Relaxed surfaces of MgPdAu4Zn4 (R-3m)

Miller indices refer to the conventional cell with roughly a = 4.4 Å, c = 27.2 Å. A slab's termination, or an adsorbate's site, needn't be the most stable one. Unless it was free, the lattice is the bulk crystal's, which may come from another functional.

A (11-20) slab with H added as an adsorbate (16 Au, 1 H, 4 Mg, 4 Pd and 16 Zn atoms), relaxed in RPBE with the first 20 atoms held:
41
Lattice="7.8602 0 0 2.6201 9.3543 0 0 0 21.1271" pbc="T T F"
Au 2.691 0.912 5.665
Au 7.789 8.443 5.665
Mg 0 0 5.826
Zn 5.301 1.957 5.848
Zn 5.179 7.397 5.848
Au 7.834 2.955 5.96
Zn 2.713 3.644 5.973
Zn 7.767 5.71 5.973
Au 2.646 6.399 5.96
Pd 5.24 4.677 6.152
Mg 3.93 0 7.987
Zn 1.419 1.87 8.007
Zn 9.062 7.484 8.007
Zn 6.583 3.792 8.225
Pd 1.31 4.677 8.168
Zn 3.897 5.562 8.225
Au 6.61 0.944 8.273
Au 4.041 2.815 8.325
Au 6.439 6.539 8.325
Au 3.87 8.41 8.273
Au 7.976 2.816 10.323
Au 2.495 6.566 10.276
Au 2.699 0.956 10.355
Zn 2.621 3.84 10.417
Zn 7.814 5.559 10.381
Au 7.821 8.402 10.393
Pd 5.255 4.654 10.494
Mg 0.039 0.008 10.644
Zn 5.352 1.864 10.618
Zn 5.154 7.467 10.587
Au 3.848 2.977 12.645
Zn 6.592 3.531 12.633
Pd 9.059 4.75 12.555
Zn 3.782 5.695 12.625
Au 6.452 6.361 12.708
Zn 9.239 7.474 12.701
Mg 3.99 0.06 12.796
Zn 1.375 1.978 12.795
Au 4.016 8.398 12.947
Au 6.712 0.839 12.996
H 8.141 6.037 13.487

A (11-20) slab with H added as an adsorbate (16 Au, 1 H, 4 Mg, 4 Pd and 16 Zn atoms), relaxed in RPBE with the first 20 atoms held:
41
Lattice="7.8602 0 0 2.6201 9.3543 0 0 0 21.1271" pbc="T T F"
Au 2.691 0.912 5.665
Au 7.789 8.443 5.665
Mg 0 0 5.826
Zn 5.301 1.957 5.848
Zn 5.179 7.397 5.848
Au 7.834 2.955 5.96
Zn 2.713 3.644 5.973
Zn 7.767 5.71 5.973
Au 2.646 6.399 5.96
Pd 5.24 4.677 6.152
Mg 3.93 0 7.987
Zn 1.419 1.87 8.007
Zn 9.062 7.484 8.007
Zn 6.583 3.792 8.225
Pd 1.31 4.677 8.168
Zn 3.897 5.562 8.225
Au 6.61 0.944 8.273
Au 4.041 2.815 8.325
Au 6.439 6.539 8.325
Au 3.87 8.41 8.273
Au 7.998 2.847 10.347
Au 2.49 6.569 10.27
Au 2.696 0.941 10.356
Zn 2.652 3.82 10.417
Zn 7.808 5.564 10.424
Au 7.785 8.382 10.373
Pd 5.209 4.662 10.491
Mg 7.853 0.017 10.638
Zn 5.38 1.863 10.593
Zn 5.101 7.469 10.593
Au 3.932 2.878 12.636
Pd 9.136 4.675 12.558
Zn 3.801 5.668 12.632
Zn 6.626 3.607 12.664
Au 6.462 6.395 12.676
Zn 9.028 7.412 12.749
Zn 1.387 1.943 12.787
Mg 6.575 9.345 12.814
Au 3.906 8.447 12.907
Au 6.651 0.867 13
H 2.057 5.797 13.59

A (11-20) slab with H added as an adsorbate (16 Au, 1 H, 4 Mg, 4 Pd and 16 Zn atoms), relaxed in RPBE with the first 20 atoms held:
41
Lattice="7.8602 0 0 2.6201 9.3543 0 0 0 21.1271" pbc="T T F"
Au 2.691 0.912 5.665
Au 7.789 8.443 5.665
Mg 0 0 5.826
Zn 5.301 1.957 5.848
Zn 5.179 7.397 5.848
Au 7.834 2.955 5.96
Zn 2.713 3.644 5.973
Zn 7.767 5.71 5.973
Au 2.646 6.399 5.96
Pd 5.24 4.677 6.152
Mg 3.93 0 7.987
Zn 1.419 1.87 8.007
Zn 9.062 7.484 8.007
Zn 6.583 3.792 8.225
Pd 1.31 4.677 8.168
Zn 3.897 5.562 8.225
Au 6.61 0.944 8.273
Au 4.041 2.815 8.325
Au 6.439 6.539 8.325
Au 3.87 8.41 8.273
Au 7.993 2.806 10.296
Au 2.478 6.535 10.294
Au 2.678 0.923 10.351
Zn 2.694 3.785 10.376
Zn 7.824 5.56 10.42
Au 7.804 8.421 10.352
Zn 5.347 1.908 10.589
Pd 5.264 4.764 10.582
Zn 5.116 7.502 10.6
Mg 2.619 9.349 10.631
Pd 1.378 4.604 12.437
Zn 6.683 3.654 12.635
Au 3.92 2.948 12.676
Zn 3.79 5.746 12.683
Au 6.479 6.391 12.719
Zn 9.191 7.388 12.705
Mg 3.926 0.018 12.78
Zn 1.393 1.937 12.79
Au 6.597 0.976 12.895
Au 3.849 8.489 12.975
H 7.565 7.309 13.731

A (11-20) slab with CO added as an adsorbate (16 Au, 1 C, 4 Mg, 1 O, 4 Pd and 16 Zn atoms), relaxed in RPBE with the first 20 atoms held:
42
Lattice="7.8602 0 0 2.6201 9.3543 0 0 0 21.1271" pbc="T T F"
Au 2.691 0.912 5.665
Au 7.789 8.443 5.665
Mg 0 0 5.826
Zn 5.301 1.957 5.848
Zn 5.179 7.397 5.848
Au 7.834 2.955 5.96
Zn 2.713 3.644 5.973
Zn 7.767 5.71 5.973
Au 2.646 6.399 5.96
Pd 5.24 4.677 6.152
Mg 3.93 0 7.987
Zn 1.419 1.87 8.007
Zn 9.062 7.484 8.007
Zn 6.583 3.792 8.225
Pd 1.31 4.677 8.168
Zn 3.897 5.562 8.225
Au 6.61 0.944 8.273
Au 4.041 2.815 8.325
Au 6.439 6.539 8.325
Au 3.87 8.41 8.273
Au 2.696 0.959 10.337
Au 8.005 2.824 10.332
Au 2.475 6.53 10.332
Au 7.784 8.395 10.337
Zn 2.627 3.835 10.456
Pd 5.24 4.677 10.452
Zn 7.854 5.519 10.456
Mg 0 0 10.627
Zn 5.377 1.858 10.565
Zn 5.103 7.497 10.565
Au 3.962 2.887 12.615
Zn 6.614 3.657 12.587
Zn 3.866 5.697 12.588
Au 6.518 6.468 12.615
Zn 1.408 1.878 12.704
Zn 9.072 7.476 12.704
Mg 3.93 0 12.8
Pd 1.31 4.676 12.818
Au 6.619 0.94 12.945
Au 3.861 8.414 12.945
C 9.168 4.678 14.753
O 9.167 4.678 15.907

A (11-20) slab with CO added as an adsorbate (16 Au, 1 C, 4 Mg, 1 O, 4 Pd and 16 Zn atoms), relaxed in RPBE with the first 20 atoms held:
42
Lattice="7.8602 0 0 2.6201 9.3543 0 0 0 21.1271" pbc="T T F"
Au 2.691 0.912 5.665
Au 7.789 8.443 5.665
Mg 0 0 5.826
Zn 5.301 1.957 5.848
Zn 5.179 7.397 5.848
Au 7.834 2.955 5.96
Zn 2.713 3.644 5.973
Zn 7.767 5.71 5.973
Au 2.646 6.399 5.96
Pd 5.24 4.677 6.152
Mg 3.93 0 7.987
Zn 1.419 1.87 8.007
Zn 9.062 7.484 8.007
Zn 6.583 3.792 8.225
Pd 1.31 4.677 8.168
Zn 3.897 5.562 8.225
Au 6.61 0.944 8.273
Au 4.041 2.815 8.325
Au 6.439 6.539 8.325
Au 3.87 8.41 8.273
Au 7.978 2.804 10.292
Au 2.502 6.55 10.293
Au 2.701 0.925 10.408
Zn 2.646 3.803 10.382
Pd 5.24 4.677 10.449
Zn 7.834 5.551 10.382
Au 7.78 8.429 10.406
Mg 0 0 10.606
Zn 5.356 1.879 10.625
Zn 5.125 7.475 10.625
Pd 1.31 4.677 12.468
Au 3.898 2.988 12.637
Zn 6.647 3.641 12.643
Zn 3.833 5.713 12.644
Au 6.583 6.367 12.638
Zn 1.38 1.971 12.739
Zn 9.099 7.384 12.741
Au 6.662 0.941 12.92
Au 3.818 8.412 12.919
Mg 6.551 9.353 12.865
C 3.909 0.019 15.17
O 3.894 0.034 16.313

A (11-20) slab (16 Au, 4 Mg, 4 Pd and 16 Zn atoms), relaxed in RPBE with the first 20 atoms held:
40
Lattice="7.8602 0 0 2.6201 9.3543 0 0 0 21.1271" pbc="T T F"
Au 2.691 0.912 5.665
Au 7.789 8.443 5.665
Mg 0 0 5.826
Zn 5.301 1.957 5.848
Zn 5.179 7.397 5.848
Au 7.834 2.955 5.96
Zn 2.713 3.644 5.973
Zn 7.767 5.71 5.973
Au 2.646 6.399 5.96
Pd 5.24 4.677 6.152
Mg 3.93 0 7.987
Zn 1.419 1.87 8.007
Zn 9.062 7.484 8.007
Zn 6.583 3.792 8.225
Pd 1.31 4.677 8.168
Zn 3.897 5.562 8.225
Au 6.61 0.944 8.273
Au 4.041 2.815 8.325
Au 6.439 6.539 8.325
Au 3.87 8.41 8.273
Au 7.974 2.807 10.304
Au 2.506 6.547 10.304
Au 2.684 0.931 10.354
Zn 2.651 3.8 10.395
Zn 7.829 5.555 10.395
Au 7.796 8.423 10.354
Pd 5.24 4.677 10.471
Mg 0 0 10.638
Zn 5.353 1.876 10.619
Zn 5.127 7.478 10.619
Pd 1.31 4.677 12.475
Zn 6.645 3.639 12.646
Zn 3.835 5.715 12.646
Au 3.894 2.965 12.656
Au 6.586 6.389 12.656
Mg 3.93 0 12.8
Zn 1.379 1.947 12.756
Zn 9.101 7.407 12.756
Au 6.621 0.92 12.951
Au 3.859 8.434 12.951
